Relaxed structures from a DFT study of the Σ61 (954)[-111] symmetric tilt grain boundary in fcc Ir

They can include metastable forms and reference structures, such as a clean host or a free molecule. Learned potentials proposed many of the starting structures, and made any amorphous part.

One form of the boundary (Ir136), relaxed in r2SCAN:
136
Lattice="6.6597 0 0 -2.2199 12.2598 0 0 0 24.2464" pbc="T T T"
Ir 4.992 6.186 0.048
Ir 4.981 3.5 0.181
Ir 4.984 0.762 0.377
Ir 2.79 10.285 0.616
Ir 2.796 7.589 0.842
Ir 2.774 4.893 0.952
Ir 2.757 2.183 1.086
Ir 0.549 11.689 1.304
Ir 0.583 8.999 1.52
Ir 0.558 6.293 1.626
Ir 0.545 3.585 1.714
Ir 0.56 0.828 1.931
Ir -1.639 10.385 2.215
Ir 5.006 7.695 2.429
Ir 4.989 5.005 2.503
Ir 4.977 2.28 2.586
Ir 2.768 11.784 2.826
Ir 2.797 9.101 3.151
Ir 2.787 6.4 3.3
Ir 2.791 3.686 3.364
Ir 2.819 0.953 3.455
Ir 0.622 10.529 3.909
Ir 0.514 2.402 4.029
Ir 0.551 5.094 3.99
Ir 0.561 7.791 3.953
Ir -1.822 11.711 4.462
Ir 5.048 3.731 4.825
Ir 5.029 6.447 4.794
Ir -1.656 9.171 4.752
Ir 5.064 1.09 4.863
Ir 1.734 1.09 5.836
Ir 1.718 3.731 5.875
Ir 1.7 6.447 5.906
Ir 1.674 9.171 5.948
Ir 1.508 11.711 6.237
Ir 3.844 2.402 6.67
Ir 3.88 5.094 6.71
Ir 3.891 7.791 6.747
Ir 3.951 10.529 6.791
Ir 6.148 0.953 7.245
Ir -0.539 3.686 7.336
Ir -0.543 6.4 7.4
Ir -0.533 9.101 7.548
Ir -0.562 11.784 7.874
Ir 1.647 2.28 8.113
Ir 1.659 5.005 8.197
Ir 1.676 7.695 8.27
Ir 1.691 10.385 8.485
Ir 3.889 0.828 8.768
Ir 3.874 3.585 8.986
Ir 3.888 6.293 9.074
Ir 3.913 8.999 9.179
Ir 3.879 11.689 9.395
Ir 6.087 2.183 9.614
Ir -0.556 4.893 9.747
Ir -0.534 7.589 9.858
Ir -0.54 10.285 10.084
Ir 1.654 0.762 10.323
Ir 1.651 3.5 10.518
Ir 1.662 6.186 10.652
Ir 1.673 8.88 10.776
Ir 1.666 11.586 10.983
Ir 3.87 2.065 11.206
Ir 3.877 4.782 11.36
Ir 3.893 7.478 11.463
Ir 3.9 10.195 11.617
Ir 6.103 0.673 11.839
Ir -0.563 3.379 12.046
Ir -0.552 6.073 12.171
Ir -0.541 8.759 12.305
Ir -0.544 11.498 12.5
Ir 1.65 1.974 12.739
Ir 1.644 4.671 12.965
Ir 1.666 7.367 13.075
Ir 1.683 10.077 13.209
Ir 3.891 0.571 13.427
Ir 3.857 3.261 13.644
Ir 3.882 5.967 13.749
Ir 3.895 8.675 13.837
Ir 3.88 11.432 14.054
Ir 6.078 1.875 14.338
Ir -0.566 4.565 14.552
Ir -0.549 7.254 14.626
Ir -0.537 9.979 14.709
Ir 1.672 0.476 14.949
Ir 1.643 3.159 15.274
Ir 1.653 5.859 15.423
Ir 1.649 8.574 15.487
Ir 1.621 11.307 15.578
Ir 3.818 1.731 16.032
Ir 3.879 4.468 16.076
Ir 3.889 7.165 16.113
Ir 3.926 9.858 16.153
Ir 6.262 0.548 16.586
Ir 6.095 3.089 16.875
Ir -0.59 5.812 16.917
Ir -0.608 8.529 16.948
Ir -0.625 11.17 16.987
Ir 2.74 5.812 18.029
Ir 2.722 8.529 17.998
Ir 2.705 11.17 17.959
Ir 2.765 3.089 18.071
Ir 2.932 0.548 18.36
Ir 0.559 7.165 18.833
Ir 0.596 9.858 18.793
Ir 0.488 1.731 18.914
Ir 0.549 4.468 18.87
Ir -1.709 11.307 19.368
Ir 4.982 5.859 19.523
Ir 4.978 8.574 19.459
Ir 4.973 3.159 19.672
Ir 5.002 0.476 19.997
Ir 2.793 9.979 20.237
Ir 2.781 7.254 20.32
Ir 2.764 4.565 20.394
Ir 2.749 1.875 20.608
Ir 0.55 11.432 20.892
Ir 0.565 8.675 21.109
Ir 0.552 5.967 21.197
Ir 0.527 3.261 21.302
Ir 0.561 0.571 21.519
Ir -1.647 10.077 21.737
Ir 4.995 7.367 21.871
Ir 4.973 4.671 21.981
Ir 4.98 1.974 22.207
Ir 2.786 11.498 22.446
Ir 2.788 8.759 22.641
Ir 2.778 6.073 22.775
Ir 2.767 3.379 22.9
Ir 2.774 0.673 23.107
Ir 0.57 10.195 23.329
Ir 0.563 7.478 23.483
Ir 0.547 4.782 23.586
Ir 0.54 2.065 23.74
Ir -1.664 11.586 23.963
Ir 5.003 8.88 24.17

One form of the boundary (Ir138), relaxed in r2SCAN:
138
Lattice="6.6597 0 0 -2.2199 12.2598 0 0 0 24.6599" pbc="T T T"
Ir 2.734 6.088 0.115
Ir 2.728 3.414 0.299
Ir 2.73 0.695 0.471
Ir 0.518 10.199 0.658
Ir 0.518 7.489 0.841
Ir 0.501 4.798 0.961
Ir 0.506 2.094 1.123
Ir -1.715 11.603 1.298
Ir 4.947 8.882 1.494
Ir 4.951 6.214 1.693
Ir 4.948 3.529 1.827
Ir 4.942 0.784 1.987
Ir 2.733 10.279 2.202
Ir 2.744 7.585 2.417
Ir 2.737 4.915 2.589
Ir 2.733 2.206 2.71
Ir 0.498 11.718 2.874
Ir 0.497 8.974 3.099
Ir 0.521 6.297 3.278
Ir 0.517 3.603 3.376
Ir 0.506 0.863 3.501
Ir -1.699 10.381 3.75
Ir 4.965 7.7 4.052
Ir 4.943 2.301 4.245
Ir 4.951 5.013 4.168
Ir 2.717 11.813 4.401
Ir 2.717 9.108 4.637
Ir 2.755 3.708 5.028
Ir 2.733 6.412 4.962
Ir 2.764 0.962 5.098
Ir 0.645 10.494 5.251
Ir 0.55 7.831 5.644
Ir 0.519 2.389 5.723
Ir 0.522 5.092 5.693
Ir -1.804 11.923 5.843
Ir 4.603 9.048 6.358
Ir 5.034 1.055 6.527
Ir 5.01 3.739 6.513
Ir 4.99 6.461 6.489
Ir -0.431 10.632 7.497
Ir 1.772 1.027 7.571
Ir 1.738 3.736 7.599
Ir 1.702 6.479 7.633
Ir 1.739 9.19 7.718
Ir 1.72 11.857 8.244
Ir 3.898 2.376 8.415
Ir 3.919 5.077 8.461
Ir 3.955 7.762 8.53
Ir 3.928 10.451 8.732
Ir 6.172 0.951 8.988
Ir -0.506 3.679 9.081
Ir -0.501 6.393 9.187
Ir -0.485 9.05 9.496
Ir -0.517 11.805 9.759
Ir 1.692 2.286 9.874
Ir 1.704 4.988 9.945
Ir 1.726 7.666 10.08
Ir 1.737 10.339 10.378
Ir 3.933 0.836 10.608
Ir 3.932 3.584 10.761
Ir 3.933 6.27 10.86
Ir 3.944 8.955 11.011
Ir 3.934 11.69 11.231
Ir 6.143 2.176 11.393
Ir -0.507 4.884 11.537
Ir -0.492 7.55 11.715
Ir -0.509 10.262 11.943
Ir 1.706 0.769 12.141
Ir 1.704 3.492 12.291
Ir 1.705 6.172 12.445
Ir 1.712 8.845 12.629
Ir 1.71 11.565 12.801
Ir 3.922 2.061 12.988
Ir 3.922 4.771 13.171
Ir 3.939 7.462 13.291
Ir 3.934 10.165 13.453
Ir 6.155 0.656 13.628
Ir -0.507 3.378 13.824
Ir -0.511 6.046 14.023
Ir -0.508 8.73 14.157
Ir -0.503 11.476 14.317
Ir 1.706 1.98 14.532
Ir 1.695 4.675 14.747
Ir 1.703 7.345 14.919
Ir 1.706 10.054 15.04
Ir 3.942 0.541 15.204
Ir 3.943 3.286 15.429
Ir 3.919 5.963 15.608
Ir 3.922 8.657 15.706
Ir 3.933 11.396 15.83
Ir 6.139 1.879 16.08
Ir -0.525 4.56 16.382
Ir -0.511 7.247 16.498
Ir -0.503 9.958 16.574
Ir 1.723 0.447 16.731
Ir 1.723 3.152 16.967
Ir 1.707 5.848 17.292
Ir 1.685 8.552 17.358
Ir 1.676 11.298 17.428
Ir 3.795 1.766 17.581
Ir 3.89 4.429 17.974
Ir 3.918 7.168 18.023
Ir 3.921 9.87 18.053
Ir 6.244 0.337 18.173
Ir -0.163 3.212 18.688
Ir -0.55 5.799 18.818
Ir -0.571 8.52 18.843
Ir -0.595 11.204 18.857
Ir 4.871 1.628 19.827
Ir 2.702 8.524 19.929
Ir 2.668 11.233 19.901
Ir 2.701 3.07 20.047
Ir 2.738 5.781 19.963
Ir 2.72 0.403 20.574
Ir 0.541 9.884 20.745
Ir 0.521 7.182 20.791
Ir 0.485 4.498 20.86
Ir 0.512 1.809 21.062
Ir -1.732 11.308 21.318
Ir 4.946 8.581 21.411
Ir 4.941 5.867 21.516
Ir 4.925 3.21 21.826
Ir 4.956 0.455 22.089
Ir 2.748 9.974 22.204
Ir 2.736 7.272 22.275
Ir 2.714 4.594 22.41
Ir 2.703 1.92 22.708
Ir 0.506 11.424 22.938
Ir 0.508 8.676 23.091
Ir 0.507 5.99 23.19
Ir 0.495 3.305 23.341
Ir 0.506 0.57 23.561
Ir -1.704 10.084 23.723
Ir 4.946 7.376 23.867
Ir 4.931 4.71 24.045
Ir 4.948 1.998 24.273
Ir 2.734 11.491 24.471
Ir 2.736 8.768 24.621

One form of the boundary (Ir136), relaxed in r2SCAN:
136
Lattice="6.6597 0 0 -2.2199 12.2598 0 0 0 24.327" pbc="T T T"
Ir 2.833 8.221 0.056
Ir 2.836 5.474 0.261
Ir 2.843 2.782 0.457
Ir 2.828 0.084 0.598
Ir 0.609 9.645 0.725
Ir 0.613 6.939 0.862
Ir 0.613 4.186 1.081
Ir 0.627 1.477 1.295
Ir -1.603 11.037 1.49
Ir 5.054 8.316 1.662
Ir 5.034 5.602 1.835
Ir 5.05 2.888 2.022
Ir 5.064 0.188 2.163
Ir 2.836 9.725 2.289
Ir 2.848 6.995 2.463
Ir 2.849 4.303 2.745
Ir 2.835 1.608 2.972
Ir 0.61 8.431 3.139
Ir 0.608 11.153 3.058
Ir 0.614 5.751 3.206
Ir 0.6 2.972 3.476
Ir 0.638 0.302 3.818
Ir -1.583 9.832 3.933
Ir 5.046 7.061 4.149
Ir 5.093 4.384 4.387
Ir 5.07 1.668 4.452
Ir 2.816 11.213 4.521
Ir 2.864 8.473 4.642
Ir 2.856 0.381 5.36
Ir 0.902 4.562 5.389
Ir 0.786 7.172 5.398
Ir 0.677 9.875 5.368
Ir 3.03 3.065 5.523
Ir 3.185 5.939 5.813
Ir 3.925 9.874 6.439
Ir 6.101 0.31 6.463
Ir 5.952 2.95 6.612
Ir -0.988 5.775 6.708
Ir -0.653 8.47 7.117
Ir -0.59 11.199 7.238
Ir 1.614 1.639 7.341
Ir 1.762 4.318 7.677
Ir 1.67 7.04 7.801
Ir 1.636 9.769 7.884
Ir 3.85 0.231 7.985
Ir 3.846 2.888 8.197
Ir 3.806 5.678 8.446
Ir 3.825 8.382 8.598
Ir 3.82 11.094 8.751
Ir 6.056 1.543 8.871
Ir -0.601 4.254 9.038
Ir -0.616 6.944 9.269
Ir -0.617 9.667 9.489
Ir 1.621 0.119 9.645
Ir 1.603 2.816 9.827
Ir 1.573 5.56 10.017
Ir 1.605 8.275 10.156
Ir 1.615 10.973 10.333
Ir 3.84 1.415 10.471
Ir 3.841 4.134 10.623
Ir 3.83 6.861 10.851
Ir 3.823 9.599 11.032
Ir 6.054 0.05 11.198
Ir 6.045 2.733 11.368
Ir -0.617 5.448 11.552
Ir -0.615 8.163 11.742
Ir -0.612 10.883 11.902
Ir 1.608 1.318 12.066
Ir 1.607 4.039 12.22
Ir 1.604 6.786 12.424
Ir 1.597 9.478 12.62
Ir 1.612 12.176 12.761
Ir 3.831 2.615 12.889
Ir 3.827 5.32 13.025
Ir 3.827 8.074 13.244
Ir 3.813 10.783 13.458
Ir 6.043 1.223 13.653
Ir -0.614 3.943 13.826
Ir -0.595 6.657 13.998
Ir -0.61 9.371 14.185
Ir -0.624 12.072 14.326
Ir 1.604 2.534 14.452
Ir 1.592 5.265 14.626
Ir 1.591 7.957 14.909
Ir 1.604 10.651 15.136
Ir 3.832 1.106 15.221
Ir 3.829 3.829 15.303
Ir 3.826 6.509 15.369
Ir 3.84 9.287 15.64
Ir 3.802 11.958 15.982
Ir 6.023 2.428 16.097
Ir -0.606 5.199 16.312
Ir -0.653 7.876 16.551
Ir -0.63 10.592 16.616
Ir 1.623 1.047 16.685
Ir 1.576 3.787 16.805
Ir 3.763 2.385 17.532
Ir 1.583 11.879 17.524
Ir 3.654 5.088 17.561
Ir 3.538 7.698 17.553
Ir 1.41 9.195 17.686
Ir 1.255 6.32 17.976
Ir 0.515 2.386 18.602
Ir -1.662 11.95 18.626
Ir -1.512 9.309 18.775
Ir 5.428 6.484 18.872
Ir 5.093 3.79 19.28
Ir 5.03 1.06 19.402
Ir 2.825 10.621 19.504
Ir 2.678 7.942 19.841
Ir 2.804 2.491 20.048
Ir 2.77 5.22 19.964
Ir 0.589 12.029 20.148
Ir 0.593 9.371 20.36
Ir 0.633 6.582 20.61
Ir 0.615 3.877 20.762
Ir 0.62 1.166 20.914
Ir -1.616 10.717 21.034
Ir 5.041 8.006 21.202
Ir 5.056 5.316 21.433
Ir 5.057 2.592 21.652
Ir 2.818 12.141 21.808
Ir 2.836 9.444 21.99
Ir 2.867 6.7 22.181
Ir 2.835 3.985 22.32
Ir 2.825 1.287 22.496
Ir 0.6 10.845 22.634
Ir 0.598 8.126 22.787
Ir 0.61 5.399 23.014
Ir 0.617 2.66 23.195
Ir -1.615 12.209 23.361
Ir -1.605 9.527 23.532
Ir 5.056 6.812 23.716
Ir 5.054 4.096 23.906
Ir 5.052 1.377 24.065
Ir 2.832 10.942 24.229

The cleaved cell (Ir136), relaxed in r2SCAN:
136
Lattice="6.6597 0 0 -2.2199 12.2598 0 0 0 37.2464" pbc="T T F"
Ir 1.778 1.127 6.912
Ir 1.77 3.769 7.067
Ir 1.757 6.447 7.231
Ir 1.742 9.184 7.407
Ir 1.679 11.914 7.546
Ir 3.918 2.366 7.695
Ir 3.902 5.071 7.859
Ir 3.883 7.775 8.017
Ir 3.862 10.489 8.175
Ir 6.111 0.942 8.254
Ir -0.566 3.673 8.41
Ir -0.572 6.384 8.581
Ir -0.563 9.082 8.786
Ir -0.579 11.761 8.94
Ir 1.646 2.26 9.198
Ir 1.641 4.987 9.378
Ir 1.638 7.673 9.53
Ir 1.651 10.405 9.711
Ir 3.896 0.868 9.917
Ir 3.901 3.568 10.079
Ir 3.897 6.269 10.242
Ir 3.901 8.996 10.396
Ir 3.9 11.734 10.554
Ir 6.109 2.181 10.729
Ir -0.558 4.873 10.89
Ir -0.554 7.573 11.052
Ir -0.546 10.311 11.235
Ir 1.657 0.774 11.435
Ir 1.652 3.478 11.605
Ir 1.652 6.163 11.803
Ir 1.656 8.877 11.952
Ir 1.658 11.606 12.128
Ir 3.871 2.063 12.318
Ir 3.871 4.765 12.491
Ir 3.883 7.472 12.621
Ir 3.887 10.204 12.779
Ir 6.104 0.674 12.979
Ir -0.561 3.37 13.182
Ir -0.557 6.062 13.33
Ir -0.553 8.766 13.463
Ir -0.548 11.508 13.654
Ir 1.659 1.974 13.887
Ir 1.644 4.657 14.116
Ir 1.658 7.36 14.237
Ir 1.673 10.089 14.367
Ir 3.892 0.578 14.578
Ir 3.864 3.259 14.792
Ir 3.877 5.955 14.897
Ir 3.884 8.675 14.987
Ir 3.878 11.442 15.203
Ir 6.077 1.878 15.485
Ir -0.571 4.555 15.695
Ir -0.554 7.247 15.781
Ir -0.536 9.978 15.863
Ir 1.67 0.476 16.099
Ir 1.643 3.154 16.417
Ir 1.649 5.854 16.577
Ir 1.642 8.572 16.643
Ir 1.622 11.314 16.733
Ir 3.814 1.735 17.19
Ir 3.87 4.466 17.23
Ir 3.885 7.166 17.264
Ir 3.919 9.865 17.302
Ir 6.258 0.553 17.739
Ir 6.094 3.092 18.028
Ir -0.597 5.811 18.068
Ir -0.618 8.534 18.1
Ir -0.631 11.176 18.135
Ir 2.712 8.534 19.147
Ir 2.698 11.176 19.111
Ir 2.764 3.092 19.218
Ir 2.733 5.811 19.178
Ir 2.928 0.553 19.508
Ir 0.589 9.865 19.945
Ir 0.54 4.466 20.016
Ir 0.555 7.166 19.983
Ir 0.485 1.735 20.056
Ir -1.708 11.314 20.514
Ir 4.972 8.572 20.604
Ir 4.979 5.854 20.669
Ir 4.973 3.154 20.829
Ir 5 0.476 21.147
Ir 2.794 9.978 21.384
Ir 2.776 7.247 21.466
Ir 2.759 4.555 21.552
Ir 2.747 1.878 21.761
Ir 0.548 11.442 22.043
Ir 0.548 5.955 22.35
Ir 0.555 8.675 22.26
Ir 0.534 3.259 22.455
Ir 0.562 0.578 22.668
Ir -1.657 10.089 22.879
Ir 4.988 7.36 23.01
Ir 4.973 4.657 23.13
Ir 4.988 1.974 23.359
Ir 2.782 11.508 23.593
Ir 2.777 8.766 23.784
Ir 2.773 6.062 23.917
Ir 2.769 3.37 24.064
Ir 2.774 0.674 24.268
Ir 0.557 10.204 24.468
Ir 0.553 7.472 24.625
Ir 0.541 4.765 24.755
Ir 0.541 2.063 24.929
Ir -1.671 11.606 25.118
Ir 4.986 8.877 25.294
Ir 4.982 6.163 25.444
Ir 4.981 3.478 25.642
Ir 4.987 0.774 25.812
Ir 2.784 10.311 26.011
Ir 2.776 7.573 26.194
Ir 2.772 4.873 26.356
Ir 2.779 2.181 26.518
Ir 0.57 11.734 26.692
Ir 0.571 8.996 26.85
Ir 0.567 6.269 27.004
Ir 0.571 3.568 27.167
Ir 0.567 0.868 27.329
Ir -1.679 10.405 27.535
Ir 4.968 7.673 27.716
Ir 4.971 4.987 27.869
Ir 4.976 2.26 28.048
Ir 2.75 11.761 28.307
Ir 2.767 9.082 28.461
Ir 2.757 6.384 28.666
Ir 2.764 3.673 28.836
Ir 2.781 0.942 28.992
Ir 0.532 10.489 29.071
Ir 0.553 7.775 29.229
Ir 0.572 5.071 29.388
Ir 0.588 2.366 29.551
Ir -1.651 11.914 29.7
Ir -1.588 9.184 29.84
Ir 5.087 6.447 30.015
Ir 5.1 3.769 30.18
Ir 5.108 1.127 30.334
